Relaxed structures from a DFT study of an adlayer of atomic N on Al-terminated Al3Ta(110)

They can include metastable forms and reference structures, such as a clean host or a free molecule. Learned potentials proposed many of the starting structures, and made any amorphous part.

A slab (Al66N9Ta18), relaxed in rev-vdW-DF2 with the first 48 atoms held:
93
Lattice="10.8783 0 0 -2.7196 12.8247 0 0 0 22.5" pbc="T T F"
Al 1.36 2.138 6
Al 4.079 2.138 6
Al 6.799 2.138 6
Al 9.518 2.138 6
Al -1.36 6.412 6
Al 1.36 6.412 6
Al 4.079 6.412 6
Al 6.799 6.412 6
Al -1.36 10.687 6
Al 1.36 10.687 6
Al 4.079 10.687 6
Al 6.799 10.687 6
Al 0 0 7.36
Ta 2.72 0 7.36
Al 5.439 0 7.36
Ta 8.159 0 7.36
Ta 0 4.275 7.36
Al 2.72 4.275 7.36
Ta 5.439 4.275 7.36
Al 8.159 4.275 7.36
Al 0 8.55 7.36
Ta 2.72 8.55 7.36
Al 5.439 8.55 7.36
Ta 8.159 8.55 7.36
Al 1.36 2.138 8.72
Al 4.079 2.138 8.72
Al 6.799 2.138 8.72
Al 9.518 2.138 8.72
Al -1.36 6.412 8.72
Al 1.36 6.412 8.72
Al 4.079 6.412 8.72
Al 6.799 6.412 8.72
Al -1.36 10.687 8.72
Al 1.36 10.687 8.72
Al 4.079 10.687 8.72
Al 6.799 10.687 8.72
Ta 0 0 10.079
Al 2.72 0 10.079
Ta 5.439 0 10.079
Al 8.159 0 10.079
Al 0 4.275 10.079
Ta 2.72 4.275 10.079
Al 5.439 4.275 10.079
Ta 8.159 4.275 10.079
Ta 0 8.55 10.079
Al 2.72 8.55 10.079
Ta 5.439 8.55 10.079
Al 8.159 8.55 10.079
Al 1.389 2.104 11.418
Al 4.112 2.106 11.442
Al 6.804 2.139 11.442
Al 1.382 6.4 11.429
Al 4.109 6.399 11.438
Al 1.354 10.674 11.439
Al 9.561 2.13 11.454
Al 6.869 6.399 11.463
Al -1.311 6.453 11.532
Al -1.33 10.646 11.472
Al 4.069 10.661 11.481
Al 6.82 10.753 11.467
Al 6.036 8.561 12.628
Ta 0.154 4.102 12.838
Al 2.814 4.144 12.823
Al 8.285 4.197 12.794
Ta 5.433 4.457 12.932
Ta 2.675 8.421 12.87
Ta 0.024 12.698 12.94
Al -2.702 12.782 12.897
Al 2.746 12.769 12.876
Al -0.023 8.458 12.952
Ta 5.476 12.721 13.097
Ta 8.389 8.189 14.001
Al 1.582 2.031 14.221
Al 6.655 2.059 14.189
Al 4.129 2.162 14.199
Al 1.54 6.174 14.154
Al 1.537 10.617 14.187
Al 9.313 2.225 14.309
Al -0.922 6.059 14.319
Al -1.392 10.715 14.255
N 5.218 8.924 14.361
Al 3.996 10.49 14.391
N 2.894 7.338 14.521
Al 6.588 10.342 14.534
N 0.068 2.978 14.57
N 7.827 3.491 14.633
Al 4.68 7.134 14.623
N 5.496 5.494 14.662
N 0.101 11.646 14.66
N 5.373 11.699 14.742
Al 7.237 5.187 15.102
N 8.365 6.595 15.135
N 8.191 9.779 15.147

A slab (Al66N9Ta18), relaxed in rev-vdW-DF2 with the first 48 atoms held:
93
Lattice="10.8783 0 0 -2.7196 12.8247 0 0 0 22.5" pbc="T T F"
Al 1.36 2.138 6
Al 4.079 2.138 6
Al 6.799 2.138 6
Al 9.518 2.138 6
Al -1.36 6.412 6
Al 1.36 6.412 6
Al 4.079 6.412 6
Al 6.799 6.412 6
Al -1.36 10.687 6
Al 1.36 10.687 6
Al 4.079 10.687 6
Al 6.799 10.687 6
Al 0 0 7.36
Ta 2.72 0 7.36
Al 5.439 0 7.36
Ta 8.159 0 7.36
Ta 0 4.275 7.36
Al 2.72 4.275 7.36
Ta 5.439 4.275 7.36
Al 8.159 4.275 7.36
Al 0 8.55 7.36
Ta 2.72 8.55 7.36
Al 5.439 8.55 7.36
Ta 8.159 8.55 7.36
Al 1.36 2.138 8.72
Al 4.079 2.138 8.72
Al 6.799 2.138 8.72
Al 9.518 2.138 8.72
Al -1.36 6.412 8.72
Al 1.36 6.412 8.72
Al 4.079 6.412 8.72
Al 6.799 6.412 8.72
Al -1.36 10.687 8.72
Al 1.36 10.687 8.72
Al 4.079 10.687 8.72
Al 6.799 10.687 8.72
Ta 0 0 10.079
Al 2.72 0 10.079
Ta 5.439 0 10.079
Al 8.159 0 10.079
Al 0 4.275 10.079
Ta 2.72 4.275 10.079
Al 5.439 4.275 10.079
Ta 8.159 4.275 10.079
Ta 0 8.55 10.079
Al 2.72 8.55 10.079
Ta 5.439 8.55 10.079
Al 8.159 8.55 10.079
Al 9.435 2.128 11.448
Al 1.328 6.375 11.443
Al 9.494 6.429 11.443
Al 4.049 10.637 11.447
Al -1.43 10.673 11.422
Al 1.29 2.143 11.463
Al 3.968 2.203 11.507
Al 6.729 2.195 11.493
Al 4.017 6.384 11.47
Al 6.757 6.501 11.463
Al 6.736 10.622 11.516
Al 1.308 10.692 11.452
Al 7.692 4.363 12.722
Al -0.472 8.581 12.701
Ta 5.209 12.813 12.72
Al 10.531 0.023 12.783
Al 5.127 0.05 12.774
Ta -0.143 4.252 12.766
Ta 2.639 8.528 12.762
Al 2.555 4.253 12.952
Al 5.397 8.602 12.957
Ta -0.199 12.671 12.961
Ta 5.141 4.133 13.735
Ta 7.994 8.722 13.925
N 0.867 8.517 14.019
N 8.995 4.287 14.082
N 0.751 0.254 14.225
N 3.644 12.734 14.155
Al 3.597 1.954 14.337
Al 1.047 2.126 14.33
Al 3.716 6.544 14.254
Al 6.601 6.463 14.295
Al 1.121 6.62 14.282
Al 3.877 10.806 14.349
Al 6.403 10.909 14.305
Al 9.213 2.427 14.368
Al 1.315 10.281 14.391
Al 9.494 6.003 14.582
Al 6.741 1.635 14.727
N 0.126 11.569 14.727
N 5.216 2.619 14.956
N 5.143 5.634 14.992
N 8.146 7.134 15.055
N 7.972 10.256 15.113
Al -1.623 11.524 15.103

A slab (Al66N9Ta18), relaxed in rev-vdW-DF2 with the first 48 atoms held:
93
Lattice="10.8783 0 0 -2.7196 12.8247 0 0 0 22.5" pbc="T T F"
Al 1.36 2.138 6
Al 4.079 2.138 6
Al 6.799 2.138 6
Al 9.518 2.138 6
Al -1.36 6.412 6
Al 1.36 6.412 6
Al 4.079 6.412 6
Al 6.799 6.412 6
Al -1.36 10.687 6
Al 1.36 10.687 6
Al 4.079 10.687 6
Al 6.799 10.687 6
Al 0 0 7.36
Ta 2.72 0 7.36
Al 5.439 0 7.36
Ta 8.159 0 7.36
Ta 0 4.275 7.36
Al 2.72 4.275 7.36
Ta 5.439 4.275 7.36
Al 8.159 4.275 7.36
Al 0 8.55 7.36
Ta 2.72 8.55 7.36
Al 5.439 8.55 7.36
Ta 8.159 8.55 7.36
Al 1.36 2.138 8.72
Al 4.079 2.138 8.72
Al 6.799 2.138 8.72
Al 9.518 2.138 8.72
Al -1.36 6.412 8.72
Al 1.36 6.412 8.72
Al 4.079 6.412 8.72
Al 6.799 6.412 8.72
Al -1.36 10.687 8.72
Al 1.36 10.687 8.72
Al 4.079 10.687 8.72
Al 6.799 10.687 8.72
Ta 0 0 10.079
Al 2.72 0 10.079
Ta 5.439 0 10.079
Al 8.159 0 10.079
Al 0 4.275 10.079
Ta 2.72 4.275 10.079
Al 5.439 4.275 10.079
Ta 8.159 4.275 10.079
Ta 0 8.55 10.079
Al 2.72 8.55 10.079
Ta 5.439 8.55 10.079
Al 8.159 8.55 10.079
Al 1.393 2.103 11.441
Al 4.104 2.107 11.436
Al 6.808 2.145 11.447
Al 1.395 6.412 11.423
Al 4.117 6.399 11.44
Al 1.358 10.686 11.438
Al 9.563 2.142 11.463
Al 6.86 6.409 11.471
Al -1.298 6.461 11.507
Al -1.332 10.636 11.472
Al 4.085 10.676 11.485
Al 6.831 10.752 11.475
Al 6.006 8.585 12.635
Ta 0.151 4.151 12.845
Al 2.802 4.177 12.816
Al 8.287 4.259 12.77
Ta 2.752 0.064 12.936
Ta 2.724 8.428 12.863
Al -2.692 12.784 12.875
Al 2.748 12.787 12.86
Ta 5.418 4.456 12.953
Al 0.031 8.495 12.967
Ta 5.476 12.74 13.088
Ta 8.405 8.287 13.919
Al 1.536 6.237 14.135
Al 1.345 2.066 14.219
Al 6.698 2.061 14.185
Al 4.229 2.193 14.223
Al 1.448 10.664 14.153
Al 9.277 2.277 14.33
Al -0.939 6.139 14.274
Al -1.132 10.745 14.268
N 5.255 8.95 14.402
Al 3.977 10.478 14.427
N 2.912 7.369 14.525
Al 6.614 10.407 14.508
N 7.792 3.576 14.57
N 2.816 1.136 14.695
N -0.036 3.11 14.68
N 5.494 5.526 14.674
Al 4.696 7.168 14.656
N 5.344 11.719 14.738
N 8.278 9.903 15.031
Al 7.249 5.279 15.072
N 8.357 6.705 15.09

A slab (Al66N12Ta18), relaxed in rev-vdW-DF2 with the first 48 atoms held:
96
Lattice="10.8783 0 0 -2.7196 12.8247 0 0 0 22.5" pbc="T T F"
Al 1.36 2.138 6
Al 4.079 2.138 6
Al 6.799 2.138 6
Al 9.518 2.138 6
Al -1.36 6.412 6
Al 1.36 6.412 6
Al 4.079 6.412 6
Al 6.799 6.412 6
Al -1.36 10.687 6
Al 1.36 10.687 6
Al 4.079 10.687 6
Al 6.799 10.687 6
Al 0 0 7.36
Ta 2.72 0 7.36
Al 5.439 0 7.36
Ta 8.159 0 7.36
Ta 0 4.275 7.36
Al 2.72 4.275 7.36
Ta 5.439 4.275 7.36
Al 8.159 4.275 7.36
Al 0 8.55 7.36
Ta 2.72 8.55 7.36
Al 5.439 8.55 7.36
Ta 8.159 8.55 7.36
Al 1.36 2.138 8.72
Al 4.079 2.138 8.72
Al 6.799 2.138 8.72
Al 9.518 2.138 8.72
Al -1.36 6.412 8.72
Al 1.36 6.412 8.72
Al 4.079 6.412 8.72
Al 6.799 6.412 8.72
Al -1.36 10.687 8.72
Al 1.36 10.687 8.72
Al 4.079 10.687 8.72
Al 6.799 10.687 8.72
Ta 0 0 10.079
Al 2.72 0 10.079
Ta 5.439 0 10.079
Al 8.159 0 10.079
Al 0 4.275 10.079
Ta 2.72 4.275 10.079
Al 5.439 4.275 10.079
Ta 8.159 4.275 10.079
Ta 0 8.55 10.079
Al 2.72 8.55 10.079
Ta 5.439 8.55 10.079
Al 8.159 8.55 10.079
Al 1.343 10.711 11.33
Al 9.505 2.006 11.419
Al 6.774 2.178 11.437
Al -1.329 6.419 11.424
Al 6.823 6.383 11.413
Al 4.038 2.126 11.461
Al 1.356 2.16 11.461
Al 4.057 6.431 11.528
Al -1.389 10.673 11.455
Al 1.382 6.378 11.559
Al 4.056 10.836 11.559
Al 6.823 10.801 11.602
Ta 2.761 8.673 12.649
Al 5.553 8.707 12.607
Al 8.916 4.193 12.708
Al 5.537 0.179 12.816
Ta 8.263 8.383 12.846
Al 0.126 8.607 12.771
Ta 5.286 4.336 12.91
Ta 2.708 0.082 12.986
Al 10.638 0.071 12.987
Al 2.589 4.359 12.977
N 3.586 10.667 13.665
Al 1.596 10.826 13.969
Al -1.225 10.67 14.148
Al 1.223 2.131 14.24
Al 4.202 2.168 14.24
N 8.381 6.686 14.178
Ta 5.306 12.157 14.231
N 7.963 3.616 14.332
Ta 0.235 4.795 14.295
Al 4.697 6.878 14.337
Al 6.753 2.088 14.367
N 5.906 8.353 14.395
Al 1.718 7.135 14.535
N 5.568 5.299 14.608
N 2.714 1.175 14.669
Al 9.33 2.302 14.688
Al 7.375 5.315 14.698
N 3.291 7.961 14.952
Al 4.368 9.498 14.973
Al -1.233 7.61 15.092
N 8.799 9.309 15.136
Al 7.014 9.675 15.083
N 8.098 1.012 15.15
N -0.002 3.123 15.242
N 0.208 6.487 15.353
N 5.641 10.791 15.567

A slab (Al66N12Ta18), relaxed in rev-vdW-DF2 with the first 48 atoms held:
96
Lattice="10.8783 0 0 -2.7196 12.8247 0 0 0 22.5" pbc="T T F"
Al 1.36 2.138 6
Al 4.079 2.138 6
Al 6.799 2.138 6
Al 9.518 2.138 6
Al -1.36 6.412 6
Al 1.36 6.412 6
Al 4.079 6.412 6
Al 6.799 6.412 6
Al -1.36 10.687 6
Al 1.36 10.687 6
Al 4.079 10.687 6
Al 6.799 10.687 6
Al 0 0 7.36
Ta 2.72 0 7.36
Al 5.439 0 7.36
Ta 8.159 0 7.36
Ta 0 4.275 7.36
Al 2.72 4.275 7.36
Ta 5.439 4.275 7.36
Al 8.159 4.275 7.36
Al 0 8.55 7.36
Ta 2.72 8.55 7.36
Al 5.439 8.55 7.36
Ta 8.159 8.55 7.36
Al 1.36 2.138 8.72
Al 4.079 2.138 8.72
Al 6.799 2.138 8.72
Al 9.518 2.138 8.72
Al -1.36 6.412 8.72
Al 1.36 6.412 8.72
Al 4.079 6.412 8.72
Al 6.799 6.412 8.72
Al -1.36 10.687 8.72
Al 1.36 10.687 8.72
Al 4.079 10.687 8.72
Al 6.799 10.687 8.72
Ta 0 0 10.079
Al 2.72 0 10.079
Ta 5.439 0 10.079
Al 8.159 0 10.079
Al 0 4.275 10.079
Ta 2.72 4.275 10.079
Al 5.439 4.275 10.079
Ta 8.159 4.275 10.079
Ta 0 8.55 10.079
Al 2.72 8.55 10.079
Ta 5.439 8.55 10.079
Al 8.159 8.55 10.079
Al 1.357 2.136 11.436
Al 4.094 2.117 11.442
Al 1.365 6.413 11.414
Al 4.052 6.405 11.444
Al 6.724 6.405 11.4
Al -1.362 10.71 11.427
Al 6.788 2.121 11.543
Al 9.508 2.107 11.509
Al -1.281 6.378 11.456
Al 1.382 10.735 11.451
Al 6.817 10.772 11.479
Al 4.049 10.801 11.564
Al 8.226 4.544 12.738
Ta 8.153 8.541 12.724
Al 5.405 8.854 12.733
Ta 0.11 4.178 12.833
Al 2.725 4.319 12.848
Ta 2.66 8.438 12.786
Al 8.155 12.801 12.817
Ta 2.694 0.139 12.937
Ta 5.322 4.46 12.962
N 7.907 6.579 13.04
Al -0.004 8.489 13.044
Al 2.797 12.708 13.466
Ta 8.357 0.049 13.788
Al -1.306 10.642 14.117
Al 1.235 10.582 14.139
Al 1.135 2.063 14.195
Al 4.203 2.174 14.183
Al 1.166 6.344 14.19
Al 6.701 2.376 14.366
N 7.718 4.068 14.515
N -0.33 7.312 14.523
N 2.635 7.429 14.484
N 2.682 1.244 14.64
N 5.426 5.677 14.566
N 0.023 3.435 14.732
Al 4.401 7.139 14.705
N 5.123 8.837 14.731
N 8.392 9.313 14.841
Al 6.686 9.878 14.781
Al 4.168 10.499 14.792
Al 9.179 2.989 14.862
Al 7.238 5.84 14.888
N 2.65 11.419 14.893
N 8.226 1.465 15.046
N 5.784 11.428 15.024
Al 9.016 7.608 15.402

A slab (Al66N12Ta18), relaxed in rev-vdW-DF2 with the first 48 atoms held:
96
Lattice="10.8783 0 0 -2.7196 12.8247 0 0 0 22.5" pbc="T T F"
Al 1.36 2.138 6
Al 4.079 2.138 6
Al 6.799 2.138 6
Al 9.518 2.138 6
Al -1.36 6.412 6
Al 1.36 6.412 6
Al 4.079 6.412 6
Al 6.799 6.412 6
Al -1.36 10.687 6
Al 1.36 10.687 6
Al 4.079 10.687 6
Al 6.799 10.687 6
Al 0 0 7.36
Ta 2.72 0 7.36
Al 5.439 0 7.36
Ta 8.159 0 7.36
Ta 0 4.275 7.36
Al 2.72 4.275 7.36
Ta 5.439 4.275 7.36
Al 8.159 4.275 7.36
Al 0 8.55 7.36
Ta 2.72 8.55 7.36
Al 5.439 8.55 7.36
Ta 8.159 8.55 7.36
Al 1.36 2.138 8.72
Al 4.079 2.138 8.72
Al 6.799 2.138 8.72
Al 9.518 2.138 8.72
Al -1.36 6.412 8.72
Al 1.36 6.412 8.72
Al 4.079 6.412 8.72
Al 6.799 6.412 8.72
Al -1.36 10.687 8.72
Al 1.36 10.687 8.72
Al 4.079 10.687 8.72
Al 6.799 10.687 8.72
Ta 0 0 10.079
Al 2.72 0 10.079
Ta 5.439 0 10.079
Al 8.159 0 10.079
Al 0 4.275 10.079
Ta 2.72 4.275 10.079
Al 5.439 4.275 10.079
Ta 8.159 4.275 10.079
Ta 0 8.55 10.079
Al 2.72 8.55 10.079
Ta 5.439 8.55 10.079
Al 8.159 8.55 10.079
Al 1.342 6.422 11.336
Al 1.392 2.141 11.432
Al 4.123 6.424 11.388
Al 6.757 6.395 11.383
Al -1.374 10.739 11.445
Al 1.361 10.741 11.416
Al 6.804 2.142 11.537
Al 9.514 2.076 11.493
Al 4.098 2.176 11.459
Al -1.265 6.359 11.488
Al 4.08 10.766 11.559
Al 6.819 10.773 11.567
Al 8.289 4.486 12.719
Al 5.473 8.696 12.667
Ta 0.153 4.133 12.831
Ta 8.273 8.49 12.802
Al 10.789 0.002 12.857
Ta 2.762 0.146 12.909
Al 5.611 0.059 12.914
Ta 5.346 4.454 12.924
Al -0.016 8.78 12.88
N 7.896 6.498 12.985
Ta 2.594 8.579 12.963
Al 2.748 4.896 13.151
Al 0.793 6.481 14.012
Ta 5.538 12.758 13.993
Al 1.168 1.96 14.198
Al 4.186 2.31 14.178
N 2.636 6.71 14.193
Al -1.404 10.735 14.163
Al 1.154 10.871 14.184
N -0.593 7.638 14.301
Al 6.7 2.395 14.511
N 7.822 4.016 14.503
N 2.76 1.273 14.647
N 5.527 5.579 14.577
Al 4.38 6.949 14.644
N 5.116 8.65 14.559
Al 4.078 10.3 14.596
N 0.082 3.373 14.671
N 2.417 9.655 14.667
Al 9.24 2.852 14.773
Al 7.337 5.805 14.836
Al 6.569 9.868 14.762
N 8.293 9.428 14.899
N 8.197 1.419 15.178
N 5.51 11.292 15.227
Al 8.933 7.763 15.5

A slab (Al66N12Ta18), relaxed in rev-vdW-DF2 with the first 48 atoms held:
96
Lattice="10.8783 0 0 -2.7196 12.8247 0 0 0 22.5" pbc="T T F"
Al 1.36 2.138 6
Al 4.079 2.138 6
Al 6.799 2.138 6
Al 9.518 2.138 6
Al -1.36 6.412 6
Al 1.36 6.412 6
Al 4.079 6.412 6
Al 6.799 6.412 6
Al -1.36 10.687 6
Al 1.36 10.687 6
Al 4.079 10.687 6
Al 6.799 10.687 6
Al 0 0 7.36
Ta 2.72 0 7.36
Al 5.439 0 7.36
Ta 8.159 0 7.36
Ta 0 4.275 7.36
Al 2.72 4.275 7.36
Ta 5.439 4.275 7.36
Al 8.159 4.275 7.36
Al 0 8.55 7.36
Ta 2.72 8.55 7.36
Al 5.439 8.55 7.36
Ta 8.159 8.55 7.36
Al 1.36 2.138 8.72
Al 4.079 2.138 8.72
Al 6.799 2.138 8.72
Al 9.518 2.138 8.72
Al -1.36 6.412 8.72
Al 1.36 6.412 8.72
Al 4.079 6.412 8.72
Al 6.799 6.412 8.72
Al -1.36 10.687 8.72
Al 1.36 10.687 8.72
Al 4.079 10.687 8.72
Al 6.799 10.687 8.72
Ta 0 0 10.079
Al 2.72 0 10.079
Ta 5.439 0 10.079
Al 8.159 0 10.079
Al 0 4.275 10.079
Ta 2.72 4.275 10.079
Al 5.439 4.275 10.079
Ta 8.159 4.275 10.079
Ta 0 8.55 10.079
Al 2.72 8.55 10.079
Ta 5.439 8.55 10.079
Al 8.159 8.55 10.079
Al 1.395 2.134 11.433
Al 1.329 6.421 11.358
Al 4.141 6.412 11.381
Al 6.775 6.392 11.403
Al -1.376 10.737 11.442
Al 1.339 10.72 11.424
Al 6.805 2.132 11.53
Al 9.514 2.076 11.497
Al 4.102 2.166 11.457
Al -1.279 6.377 11.496
Al 4.068 10.772 11.543
Al 6.806 10.804 11.545
Al 8.305 4.484 12.715
Ta 8.173 8.536 12.736
Al 5.433 8.766 12.666
Ta 0.162 4.128 12.83
Al 5.621 0.044 12.922
Ta 2.767 0.138 12.909
Ta 5.384 4.424 12.904
Al 8.089 12.822 12.858
N 7.948 6.554 13.045
Ta 2.596 8.577 12.978
Al -0.051 8.652 12.984
Al 2.781 4.819 13.092
Ta 5.564 12.719 14.005
Al 0.905 6.374 14.126
N 2.724 6.699 14.106
Al -1.422 10.678 14.143
Al 1.208 1.979 14.199
Al 4.211 2.278 14.173
Al 1.119 10.838 14.175
Al 6.716 2.362 14.508
N 7.837 3.976 14.483
N 5.562 5.535 14.574
Al 4.443 6.918 14.615
N -0.331 7.596 14.562
N 5.119 8.633 14.573
Al 4.092 10.302 14.602
N 2.779 1.254 14.655
Al 9.259 2.799 14.712
N 0.093 3.365 14.677
N 2.426 9.672 14.652
Al 6.574 9.804 14.828
Al 7.36 5.753 14.874
N 8.295 9.329 14.865
N 8.207 1.386 15.178
N 5.55 11.261 15.249
Al 8.987 7.672 15.444

A slab (Al66N15Ta18), relaxed in rev-vdW-DF2 with the first 48 atoms held:
99
Lattice="10.8783 0 0 -2.7196 12.8247 0 0 0 22.5" pbc="T T F"
Al 1.36 2.138 6
Al 4.079 2.138 6
Al 6.799 2.138 6
Al 9.518 2.138 6
Al -1.36 6.412 6
Al 1.36 6.412 6
Al 4.079 6.412 6
Al 6.799 6.412 6
Al -1.36 10.687 6
Al 1.36 10.687 6
Al 4.079 10.687 6
Al 6.799 10.687 6
Al 0 0 7.36
Ta 2.72 0 7.36
Al 5.439 0 7.36
Ta 8.159 0 7.36
Ta 0 4.275 7.36
Al 2.72 4.275 7.36
Ta 5.439 4.275 7.36
Al 8.159 4.275 7.36
Al 0 8.55 7.36
Ta 2.72 8.55 7.36
Al 5.439 8.55 7.36
Ta 8.159 8.55 7.36
Al 1.36 2.138 8.72
Al 4.079 2.138 8.72
Al 6.799 2.138 8.72
Al 9.518 2.138 8.72
Al -1.36 6.412 8.72
Al 1.36 6.412 8.72
Al 4.079 6.412 8.72
Al 6.799 6.412 8.72
Al -1.36 10.687 8.72
Al 1.36 10.687 8.72
Al 4.079 10.687 8.72
Al 6.799 10.687 8.72
Ta 0 0 10.079
Al 2.72 0 10.079
Ta 5.439 0 10.079
Al 8.159 0 10.079
Al 0 4.275 10.079
Ta 2.72 4.275 10.079
Al 5.439 4.275 10.079
Ta 8.159 4.275 10.079
Ta 0 8.55 10.079
Al 2.72 8.55 10.079
Ta 5.439 8.55 10.079
Al 8.159 8.55 10.079
Al -1.312 10.709 11.348
Al 4.122 2.194 11.407
Al 6.821 2.194 11.352
Al -1.349 6.359 11.376
Al 6.816 6.409 11.356
Al 4.07 6.461 11.388
Al 1.318 2.186 11.457
Al 9.475 2.185 11.453
Al 1.358 6.438 11.497
Al 1.363 10.475 11.535
Al 4.124 10.583 11.471
Al 6.784 10.7 11.509
Al 1.936 12.726 12.696
Ta -0.133 4.298 12.759
Ta 5.325 4.538 12.825
Ta 8.209 8.431 12.774
Al -0.04 8.493 12.833
Ta 7.719 0.029 12.861
Al 0.299 0.205 12.866
Al 2.719 4.061 12.947
Al 8.023 4.133 13.089
Ta 2.897 8.401 13.173
N 1.336 9.692 13.416
N 7.132 10.109 13.368
N 4.195 2.765 13.458
N 9.462 0.659 13.654
Al 2.902 1.382 13.843
Al 6.211 6.917 13.903
Al 5.351 9.95 13.918
N 5.999 0.364 13.976
Al 6.063 2.218 14.022
Al -1.988 10.638 13.994
Al 9.437 6.313 14.154
N 1.56 4.472 14.344
N 4.854 8.22 14.254
Al 9.359 2.41 14.439
N 7.93 7.376 14.389
N 5.16 5.473 14.537
Al 1.049 6.232 14.535
N 7.619 2.973 14.572
N 2.398 7.373 14.855
N 5.189 11.508 14.893
Al 1.02 10.551 15.08
Al 6.838 12.214 15.113
Al 0.919 2.96 15.17
Al 4.058 6.812 15.171
Al 3.488 11.911 15.343
N -0.748 10.959 15.384
N 2.137 1.637 15.522
Ta -1.466 12.717 15.566
N 2.244 11.078 16.187

A slab (Al66N15Ta18), relaxed in rev-vdW-DF2 with the first 48 atoms held:
99
Lattice="10.8783 0 0 -2.7196 12.8247 0 0 0 22.5" pbc="T T F"
Al 1.36 2.138 6
Al 4.079 2.138 6
Al 6.799 2.138 6
Al 9.518 2.138 6
Al -1.36 6.412 6
Al 1.36 6.412 6
Al 4.079 6.412 6
Al 6.799 6.412 6
Al -1.36 10.687 6
Al 1.36 10.687 6
Al 4.079 10.687 6
Al 6.799 10.687 6
Al 0 0 7.36
Ta 2.72 0 7.36
Al 5.439 0 7.36
Ta 8.159 0 7.36
Ta 0 4.275 7.36
Al 2.72 4.275 7.36
Ta 5.439 4.275 7.36
Al 8.159 4.275 7.36
Al 0 8.55 7.36
Ta 2.72 8.55 7.36
Al 5.439 8.55 7.36
Ta 8.159 8.55 7.36
Al 1.36 2.138 8.72
Al 4.079 2.138 8.72
Al 6.799 2.138 8.72
Al 9.518 2.138 8.72
Al -1.36 6.412 8.72
Al 1.36 6.412 8.72
Al 4.079 6.412 8.72
Al 6.799 6.412 8.72
Al -1.36 10.687 8.72
Al 1.36 10.687 8.72
Al 4.079 10.687 8.72
Al 6.799 10.687 8.72
Ta 0 0 10.079
Al 2.72 0 10.079
Ta 5.439 0 10.079
Al 8.159 0 10.079
Al 0 4.275 10.079
Ta 2.72 4.275 10.079
Al 5.439 4.275 10.079
Ta 8.159 4.275 10.079
Ta 0 8.55 10.079
Al 2.72 8.55 10.079
Ta 5.439 8.55 10.079
Al 8.159 8.55 10.079
Al 1.366 2.219 11.365
Al 6.818 6.333 11.435
Al -1.331 6.392 11.388
Al 1.389 6.444 11.438
Al 4.137 6.367 11.407
Al -1.257 10.729 11.382
Al 4.122 10.703 11.367
Al 6.886 10.711 11.366
Al 9.481 2.206 11.503
Al 4.154 2.258 11.471
Al 6.857 2.252 11.54
Al 1.403 10.592 11.555
Ta -0.062 4.336 12.741
Ta 2.843 0.045 12.832
Al 0.157 0.275 12.776
Al 3.056 4.366 12.775
Al 0.106 8.471 12.785
Al 5.453 0.335 12.894
Ta 5.521 12.661 12.864
N 1.478 1.582 13.148
Ta 2.99 8.232 13.153
Ta 8.313 8.682 13.181
Al 5.516 9.609 13.283
N 1.557 9.652 13.312
Al 8.254 3.808 13.64
Ta 5.475 4.141 13.985
N 1.633 4.438 13.979
Al 6.34 6.779 13.97
Al -1.096 10.786 13.953
Al 9.518 6.25 14.103
N 4.918 8.075 14.067
N 6.694 0.247 14.307
N 9.891 0.252 14.262
Al 1.185 6.207 14.38
N 8.042 7.257 14.468
N 5.506 10.959 14.502
N 0.215 11.855 14.579
Al 1.486 2.701 14.741
N 8.317 10.048 14.677
Al 3.807 1.751 14.8
Al 9.958 2.028 14.899
N 2.505 7.296 14.902
Al 1.537 10.655 14.919
Al 7.163 11.375 14.934
Al 6.898 1.879 15.087
N 5.299 2.701 15.23
N 5.395 5.632 15.163
N 8.389 2.804 15.257
Al 4.19 6.976 15.349
Al 4.015 11.501 15.322
N 2.772 10.624 16.14
